Relaxed point defects in Tl2Ir2O7 (Fd-3m)

Each is one defect in a periodic cell, named by the atoms that it adds and removes. Nearby atoms may have rearranged, and its site needn't be the most stable one. Unless it was free, the lattice is the bulk crystal's, which may come from another functional.

One O vacancy (Ir16O55Tl16, net moment 12.8 μB), relaxed in r2SCAN:
87
Lattice="0 10.2235 0 -10.2235 0 0 0 0 10.2235" pbc="T T T"
Tl -5.125 0.014 0.014
Ir -7.673 2.551 -0.001
Tl -2.569 2.569 0.014
Tl -10.21 5.098 0.014
Ir -5.107 5.117 -0.001
Tl -7.654 7.654 0.014
O -6.39 3.834 0.728
O -1.278 8.946 0.787
O -6.902 1.259 1.259
O -3.823 1.267 1.267
O -0.802 1.277 1.277
O -8.965 3.322 1.259
O -3.815 4.346 1.259
O -8.957 6.401 1.267
O -5.878 6.409 1.259
O -1.754 6.39 1.277
O -3.833 8.469 1.277
O -8.946 9.422 1.277
O -1.278 3.834 1.745
O -6.39 8.946 1.745
Ir -7.673 -0.001 2.551
Tl -2.569 0.014 2.569
Tl -5.162 2.606 2.606
Ir -0.001 2.551 2.551
Tl -7.618 5.062 2.606
Ir -2.555 5.117 2.551
Tl -10.21 7.654 2.569
Ir -5.107 7.669 2.551
O -8.965 1.259 3.322
O -3.815 6.409 3.322
O -6.39 0.728 3.834
O -1.278 1.745 3.834
O -9.495 3.834 3.834
O -3.284 3.834 3.834
O -1.278 5.922 3.834
O -6.39 6.939 3.834
O -8.478 8.946 3.834
O -4.301 8.946 3.834
O -1.278 8.946 3.834
O -3.815 1.259 4.346
O -8.965 6.409 4.346
Tl -10.21 0.014 5.098
Ir -5.107 -0.001 5.117
Tl -7.618 2.606 5.062
Ir -2.555 2.551 5.117
Tl -5.162 5.062 5.062
Ir -0.001 5.117 5.117
Ir -7.673 7.669 5.117
Tl -2.569 7.654 5.098
O -1.278 3.834 5.922
O -6.39 8.946 5.922
O -8.957 1.267 6.401
O -5.878 1.259 6.409
O -1.754 1.277 6.39
O -3.815 3.322 6.409
O -8.965 4.346 6.409
O -6.902 6.409 6.409
O -3.823 6.401 6.401
O -0.802 6.39 6.39
O -8.946 8.469 6.39
O -3.833 9.422 6.39
O -6.39 3.834 6.939
O -1.278 8.946 6.881
Tl -7.654 0.014 7.654
Tl -10.21 2.569 7.654
Ir -5.107 2.551 7.669
Ir -7.673 5.117 7.669
Tl -2.569 5.098 7.654
Tl -5.125 7.654 7.654
Ir -0.002 7.669 7.669
Ir -2.554 10.222 7.669
O -3.833 1.277 8.469
O -8.946 6.39 8.469
O -1.278 0.787 8.946
O -6.39 1.745 8.946
O -8.478 3.834 8.946
O -4.301 3.834 8.946
O -1.278 3.834 8.946
O -6.39 5.922 8.946
O -1.278 6.881 8.946
O -9.437 8.946 8.946
O -6.39 8.946 8.946
O -3.343 8.946 8.946
O -8.946 1.277 9.422
O -3.833 6.39 9.422
Ir -2.554 7.669 10.222
Ir -0.002 10.222 10.222
